Relaxed surfaces of Be2SSe (P-4m2)

Miller indices refer to the conventional cell with roughly a = 3.5 Å, c = 5.0 Å. A slab's termination, or an adsorbate's site, needn't be the most stable one. Unless it was free, the lattice is the bulk crystal's, which may come from another functional.

A (100) slab (8 Be, 4 S and 4 Se atoms), relaxed in r2SCAN+rVV10 with the first 8 atoms held:
16
Lattice="3.5387 0 0 0 5.0006 0 0 0 26.2855" pbc="T T F"
Se 1.769 2.5 10.489
Be 0 3.818 10.489
S 0 0 12.258
Be 1.769 1.183 12.258
Se 1.769 2.5 14.027
Be 0 3.818 14.027
S 0 0 15.797
Be 1.769 1.183 15.797
Se 1.769 2.454 6.783
Be 0 3.479 7.393
Be 1.769 1.214 8.635
S 0 0.019 8.738
Se 1.769 2.513 17.588
Be 0 3.828 17.602
Be 1.769 0.872 18.985
S 0 4.947 19.375

A (112) slab (14 Be, 7 S and 7 Se atoms), relaxed in r2SCAN+rVV10:
28
Lattice="5.0045 0 0 0 7.0746 0 0 0 24.607" pbc="T T F"
Se 2.524 1.798 6.805
S 2.488 5.264 6.971
Be 1.473 3.569 7.417
Be 1.587 7.028 7.367
Se 4.943 0.005 8.748
Be 3.671 1.819 8.717
Be 3.705 5.245 8.677
S 4.943 3.523 8.778
S 2.453 1.761 10.508
Be 1.204 3.483 10.507
Se 2.459 5.305 10.539
Be 1.19 0.045 10.589
Be 3.694 1.713 12.241
Se 4.947 3.532 12.304
S 4.948 7.069 12.304
Be 3.694 5.351 12.366
Be 1.19 7.019 14.018
Se 2.459 1.758 14.068
Be 1.204 3.581 14.101
S 2.453 5.303 14.099
S 4.943 3.541 15.829
Be 3.705 1.819 15.931
Be 3.671 5.244 15.89
Se 4.943 7.059 15.859
Be 1.587 0.036 17.24
Be 1.473 3.495 17.19
S 2.488 1.799 17.636
Se 2.524 5.266 17.802
